Relaxed structures from a DFT study of the reaction SiHCl3(g) → SiHCl2* + Cl* (dissociative adsorption) at the two atoms of one dimer (bare Si and bare Si) on otherwise H-covered Si(001)-2×1, with one Ge atom just under the site

They can include metastable forms and reference structures, such as a clean host or a free molecule. Learned potentials proposed many of the starting structures, and made any amorphous part.

A slab (Cl3GeH47Si112), relaxed in r2SCAN+rVV10 with the first 64 atoms held:
163
Lattice="15.3748 0 0 0 15.3748 0 0 0 27.5" pbc="T T F"
H 1.922 0.789 6
H 5.766 0.789 6
H 9.609 0.789 6
H 13.453 0.789 6
H 1.922 3.055 6
H 5.766 3.055 6
H 9.609 3.055 6
H 13.453 3.055 6
H 1.922 4.633 6
H 5.766 4.633 6
H 9.609 4.633 6
H 13.453 4.633 6
H 1.922 6.899 6
H 5.766 6.899 6
H 9.609 6.899 6
H 13.453 6.899 6
H 1.922 8.476 6
H 5.766 8.476 6
H 9.609 8.476 6
H 13.453 8.476 6
H 1.922 10.742 6
H 5.766 10.742 6
H 9.609 10.742 6
H 13.453 10.742 6
H 1.922 12.32 6
H 5.766 12.32 6
H 9.609 12.32 6
H 13.453 12.32 6
H 1.922 14.586 6
H 5.766 14.586 6
H 9.609 14.586 6
H 13.453 14.586 6
Si 1.922 1.922 6.968
Si 5.766 1.922 6.968
Si 9.609 1.922 6.968
Si 13.453 1.922 6.968
Si 1.922 5.766 6.968
Si 5.766 5.766 6.968
Si 9.609 5.766 6.968
Si 13.453 5.766 6.968
Si 1.922 9.609 6.968
Si 5.766 9.609 6.968
Si 9.609 9.609 6.968
Si 13.453 9.609 6.968
Si 1.922 13.453 6.968
Si 5.766 13.453 6.968
Si 9.609 13.453 6.968
Si 13.453 13.453 6.968
Si 0 1.922 8.327
Si 3.844 1.922 8.327
Si 7.687 1.922 8.327
Si 11.531 1.922 8.327
Si 0 5.766 8.327
Si 3.844 5.766 8.327
Si 7.687 5.766 8.327
Si 11.531 5.766 8.327
Si 0 9.609 8.327
Si 3.844 9.609 8.327
Si 7.687 9.609 8.327
Si 11.531 9.609 8.327
Si 0 13.453 8.327
Si 3.844 13.453 8.327
Si 7.687 13.453 8.327
Si 11.531 13.453 8.327
Si 3.88 0 9.687
Si 7.657 0 9.686
Si 11.566 0 9.684
Si 15.346 0 9.682
Si 3.87 3.842 9.682
Si 7.649 3.841 9.678
Si 11.565 3.843 9.683
Si 15.336 3.845 9.686
Si 3.874 7.688 9.684
Si 7.664 7.687 9.69
Si 11.567 7.688 9.688
Si 15.339 7.687 9.685
Si 3.873 11.532 9.683
Si 7.65 11.534 9.677
Si 11.567 11.531 9.682
Si 15.339 11.53 9.686
Si 9.603 3.833 10.943
Si 9.604 11.543 10.94
Si 1.924 0 10.96
Si 9.613 0 10.96
Si 1.917 3.843 10.958
Si 1.919 7.688 10.96
Si 9.617 7.687 10.974
Si 1.92 11.531 10.958
Si 5.77 0.001 11.131
Si 13.458 -0.001 11.121
Si 5.76 3.834 11.118
Si 13.449 3.85 11.136
Si 5.768 7.69 11.121
Si 13.455 7.687 11.136
Si 5.765 11.537 11.121
Si 13.451 11.526 11.133
Si 1.923 1.922 12.276
Si 9.616 1.922 12.273
Si 9.647 5.747 12.269
Si 1.91 5.764 12.274
Si 1.921 9.611 12.275
Si 9.641 9.629 12.271
Si 1.924 13.452 12.275
Si 9.616 13.452 12.27
Si 5.77 1.924 12.537
Si 13.459 1.919 12.522
Si 5.726 5.76 12.503
Si 13.442 5.771 12.549
Si 5.76 9.613 12.519
Si 13.446 9.606 12.543
Si 5.77 13.452 12.533
Si 13.459 13.453 12.524
Si 0.111 1.921 13.769
Si 3.734 1.922 13.772
Si 7.808 1.913 13.773
Si 11.433 1.921 13.761
Ge 7.759 5.707 13.797
Si 0.105 5.767 13.776
Si 3.721 5.76 13.765
Si 11.413 5.807 13.803
Si 0.11 9.61 13.773
Si 3.736 9.614 13.767
Si 11.42 9.572 13.799
Si 7.79 9.673 13.76
Si 0.112 13.451 13.769
Si 3.736 13.453 13.77
Si 7.807 13.451 13.768
Si 11.43 13.451 13.762
Si 8.748 7.713 14.553
Si 0.719 -0.001 14.988
Si 3.127 0 14.99
Si 10.827 -0.001 14.981
Si 0.712 3.843 14.994
Si 3.121 3.842 14.993
Si 8.464 3.787 15.035
Si 10.866 3.843 14.994
Si 0.741 7.689 14.982
Si 3.143 7.688 14.981
Si 0.718 11.531 14.993
Si 3.127 11.533 14.991
Si 10.854 11.526 14.991
Si 8.449 11.554 15.005
Si 8.419 15.368 14.987
Si 10.952 7.695 15.173
H 0.183 -0.001 16.382
H 3.663 0 16.383
H 11.364 -0.001 16.374
H 0.175 3.838 16.387
H 3.663 3.85 16.384
H 7.915 3.803 16.422
H 11.404 3.813 16.386
H 0.251 7.696 16.389
H 3.678 7.684 16.374
H 0.184 11.532 16.387
H 3.667 11.53 16.383
H 7.891 11.53 16.389
H 11.376 11.549 16.39
H 7.883 15.369 16.381
H 13.394 6.242 16.57
Si 13.303 6.721 17.955
Cl 13.326 8.754 18.019
Cl 11.6 6.03 18.817
Cl 14.901 6.013 18.997

A slab (Cl3GeH47Si112), relaxed in r2SCAN+rVV10 with the first 64 atoms held:
163
Lattice="15.3748 0 0 0 15.3748 0 0 0 27.5" pbc="T T F"
H 1.922 0.789 6
H 5.766 0.789 6
H 9.609 0.789 6
H 13.453 0.789 6
H 1.922 3.055 6
H 5.766 3.055 6
H 9.609 3.055 6
H 13.453 3.055 6
H 1.922 4.633 6
H 5.766 4.633 6
H 9.609 4.633 6
H 13.453 4.633 6
H 1.922 6.899 6
H 5.766 6.899 6
H 9.609 6.899 6
H 13.453 6.899 6
H 1.922 8.476 6
H 5.766 8.476 6
H 9.609 8.476 6
H 13.453 8.476 6
H 1.922 10.742 6
H 5.766 10.742 6
H 9.609 10.742 6
H 13.453 10.742 6
H 1.922 12.32 6
H 5.766 12.32 6
H 9.609 12.32 6
H 13.453 12.32 6
H 1.922 14.586 6
H 5.766 14.586 6
H 9.609 14.586 6
H 13.453 14.586 6
Si 1.922 1.922 6.968
Si 5.766 1.922 6.968
Si 9.609 1.922 6.968
Si 13.453 1.922 6.968
Si 1.922 5.766 6.968
Si 5.766 5.766 6.968
Si 9.609 5.766 6.968
Si 13.453 5.766 6.968
Si 1.922 9.609 6.968
Si 5.766 9.609 6.968
Si 9.609 9.609 6.968
Si 13.453 9.609 6.968
Si 1.922 13.453 6.968
Si 5.766 13.453 6.968
Si 9.609 13.453 6.968
Si 13.453 13.453 6.968
Si 0 1.922 8.327
Si 3.844 1.922 8.327
Si 7.687 1.922 8.327
Si 11.531 1.922 8.327
Si 0 5.766 8.327
Si 3.844 5.766 8.327
Si 7.687 5.766 8.327
Si 11.531 5.766 8.327
Si 0 9.609 8.327
Si 3.844 9.609 8.327
Si 7.687 9.609 8.327
Si 11.531 9.609 8.327
Si 0 13.453 8.327
Si 3.844 13.453 8.327
Si 7.687 13.453 8.327
Si 11.531 13.453 8.327
Si 3.88 0 9.686
Si 7.656 -0.001 9.684
Si 11.566 0 9.683
Si 15.346 0 9.681
Si 3.869 3.843 9.683
Si 7.649 3.843 9.679
Si 11.565 3.843 9.683
Si 15.336 3.845 9.687
Si 3.874 7.688 9.684
Si 7.665 7.686 9.691
Si 11.569 7.687 9.688
Si 15.339 7.687 9.686
Si 3.874 11.531 9.683
Si 7.648 11.534 9.677
Si 11.567 11.531 9.681
Si 15.34 11.53 9.685
Si 9.603 3.835 10.946
Si 9.603 11.543 10.938
Si 1.924 0 10.958
Si 1.916 3.845 10.961
Si 1.92 7.687 10.961
Si 9.62 7.685 10.976
Si 1.921 11.531 10.958
Si 9.611 15.373 10.957
Si 5.77 0 11.129
Si 13.459 -0.001 11.12
Si 5.76 3.836 11.12
Si 13.449 3.851 11.136
Si 5.769 7.69 11.121
Si 13.456 7.684 11.137
Si 5.764 11.536 11.123
Si 13.452 11.526 11.131
Si 1.923 1.922 12.274
Si 9.612 1.92 12.267
Si 9.655 5.747 12.278
Si 1.908 5.766 12.279
Si 1.923 9.61 12.274
Si 9.643 9.629 12.267
Si 1.925 13.453 12.274
Si 9.615 13.452 12.27
Si 5.768 1.922 12.534
Si 13.461 1.919 12.519
Si 5.727 5.763 12.508
Si 5.76 9.611 12.522
Si 13.45 9.607 12.539
Si 5.77 13.452 12.533
Si 13.459 13.454 12.522
Si 13.444 5.769 12.555
Si 0.112 1.921 13.767
Si 3.735 1.921 13.769
Si 7.806 1.909 13.769
Si 11.431 1.916 13.75
Ge 7.762 5.711 13.802
Si 0.104 5.769 13.786
Si 3.719 5.764 13.769
Si 11.421 5.806 13.819
Si 0.112 9.609 13.769
Si 3.734 9.612 13.769
Si 11.423 9.576 13.791
Si 7.793 9.672 13.76
Si 0.113 13.453 13.767
Si 3.737 13.453 13.769
Si 7.807 13.451 13.769
Si 11.431 13.452 13.76
Si 8.763 7.716 14.55
Si 0.719 -0.001 14.988
Si 3.127 0 14.989
Si 10.826 -0.001 14.979
Si 0.718 3.839 14.993
Si 3.125 3.84 14.99
Si 8.46 3.783 15.03
Si 10.86 3.83 14.989
Si 0.725 7.694 14.996
Si 3.131 7.69 14.988
Si 0.719 11.531 14.988
Si 3.127 11.533 14.989
Si 10.856 11.527 14.987
Si 8.452 11.553 15.005
Si 8.419 15.367 14.987
Si 10.97 7.706 15.178
H 0.183 -0.001 16.381
H 3.664 0 16.382
H 11.366 0.004 16.371
H 0.194 3.822 16.39
H 3.666 3.845 16.381
H 7.917 3.795 16.42
H 11.387 3.755 16.383
H 0.208 7.713 16.394
H 3.675 7.688 16.379
H 0.185 11.533 16.382
H 3.665 11.532 16.382
H 7.901 11.525 16.391
H 11.379 11.546 16.386
H 7.883 15.371 16.38
Cl 13.41 5.86 17.536
H 10.524 5.85 17.734
Si 11.684 6.141 18.58
Cl 11.594 8.053 19.252
Cl 11.676 4.866 20.165

A slab (Cl3GeH47Si112), relaxed in r2SCAN+rVV10 with the first 64 atoms held:
163
Lattice="15.3748 0 0 0 15.3748 0 0 0 27.5" pbc="T T F"
H 1.922 0.789 6
H 5.766 0.789 6
H 9.609 0.789 6
H 13.453 0.789 6
H 1.922 3.055 6
H 5.766 3.055 6
H 9.609 3.055 6
H 13.453 3.055 6
H 1.922 4.633 6
H 5.766 4.633 6
H 9.609 4.633 6
H 13.453 4.633 6
H 1.922 6.899 6
H 5.766 6.899 6
H 9.609 6.899 6
H 13.453 6.899 6
H 1.922 8.476 6
H 5.766 8.476 6
H 9.609 8.476 6
H 13.453 8.476 6
H 1.922 10.742 6
H 5.766 10.742 6
H 9.609 10.742 6
H 13.453 10.742 6
H 1.922 12.32 6
H 5.766 12.32 6
H 9.609 12.32 6
H 13.453 12.32 6
H 1.922 14.586 6
H 5.766 14.586 6
H 9.609 14.586 6
H 13.453 14.586 6
Si 1.922 1.922 6.968
Si 5.766 1.922 6.968
Si 9.609 1.922 6.968
Si 13.453 1.922 6.968
Si 1.922 5.766 6.968
Si 5.766 5.766 6.968
Si 9.609 5.766 6.968
Si 13.453 5.766 6.968
Si 1.922 9.609 6.968
Si 5.766 9.609 6.968
Si 9.609 9.609 6.968
Si 13.453 9.609 6.968
Si 1.922 13.453 6.968
Si 5.766 13.453 6.968
Si 9.609 13.453 6.968
Si 13.453 13.453 6.968
Si 0 1.922 8.327
Si 3.844 1.922 8.327
Si 7.687 1.922 8.327
Si 11.531 1.922 8.327
Si 0 5.766 8.327
Si 3.844 5.766 8.327
Si 7.687 5.766 8.327
Si 11.531 5.766 8.327
Si 0 9.609 8.327
Si 3.844 9.609 8.327
Si 7.687 9.609 8.327
Si 11.531 9.609 8.327
Si 0 13.453 8.327
Si 3.844 13.453 8.327
Si 7.687 13.453 8.327
Si 11.531 13.453 8.327
Si 3.88 0 9.686
Si 7.656 -0.001 9.684
Si 11.566 0 9.683
Si 15.346 -0.001 9.681
Si 3.87 3.843 9.683
Si 7.649 3.843 9.68
Si 11.564 3.844 9.684
Si 15.336 3.846 9.687
Si 3.874 7.688 9.685
Si 7.665 7.686 9.69
Si 11.569 7.687 9.688
Si 15.339 7.687 9.686
Si 3.874 11.531 9.684
Si 7.648 11.534 9.677
Si 11.566 11.531 9.681
Si 15.34 11.53 9.685
Si 9.603 3.837 10.947
Si 9.603 11.543 10.939
Si 1.924 0 10.958
Si 9.611 -0.001 10.955
Si 1.916 3.845 10.96
Si 1.92 7.687 10.96
Si 9.62 7.684 10.975
Si 1.921 11.531 10.958
Si 5.77 0 11.129
Si 13.459 -0.001 11.119
Si 5.76 3.837 11.121
Si 13.449 3.852 11.136
Si 5.769 7.689 11.122
Si 13.456 7.684 11.137
Si 5.765 11.535 11.123
Si 13.452 11.526 11.13
Si 1.923 1.922 12.274
Si 9.612 1.92 12.266
Si 9.656 5.749 12.28
Si 1.909 5.766 12.279
Si 1.923 9.61 12.274
Si 9.643 9.628 12.267
Si 1.925 13.453 12.274
Si 9.615 13.452 12.269
Si 5.769 1.922 12.535
Si 13.46 1.918 12.518
Si 5.729 5.764 12.51
Si 5.76 9.611 12.523
Si 13.449 9.607 12.538
Si 5.77 13.452 12.532
Si 13.459 13.454 12.522
Si 13.442 5.769 12.555
Si 11.43 1.918 13.748
Si 0.11 1.921 13.767
Si 3.735 1.922 13.769
Si 7.807 1.912 13.769
Ge 7.764 5.711 13.807
Si 0.104 5.769 13.784
Si 3.72 5.764 13.769
Si 11.421 5.806 13.822
Si 0.111 9.609 13.768
Si 3.735 9.612 13.77
Si 11.423 9.572 13.791
Si 7.793 9.669 13.76
Si 0.112 13.453 13.767
Si 3.737 13.454 13.769
Si 7.807 13.452 13.767
Si 11.431 13.452 13.759
Si 8.765 7.715 14.558
Si 0.718 0 14.987
Si 3.127 0 14.989
Si 10.827 0.001 14.977
Si 0.717 3.84 14.993
Si 3.124 3.841 14.99
Si 8.464 3.783 15.034
Si 10.864 3.83 14.993
Si 0.724 7.694 14.995
Si 3.131 7.69 14.989
Si 0.718 11.531 14.987
Si 3.126 11.533 14.989
Si 10.856 11.526 14.983
Si 8.45 11.554 15.002
Si 8.419 15.368 14.986
Si 10.975 7.704 15.187
H 0.183 -0.001 16.381
H 3.663 0 16.382
H 11.366 0.005 16.369
H 0.191 3.825 16.389
H 3.664 3.846 16.382
H 7.914 3.791 16.421
H 11.397 3.753 16.381
H 0.205 7.712 16.392
H 3.674 7.687 16.379
H 0.183 11.531 16.381
H 3.664 11.532 16.382
H 7.896 11.53 16.387
H 11.378 11.545 16.382
H 7.884 15.37 16.379
Cl 13.382 5.78 17.575
Cl 10.17 5.716 18.476
H 11.855 8.064 18.47
Si 11.964 6.633 18.76
Cl 12.518 6.379 20.7
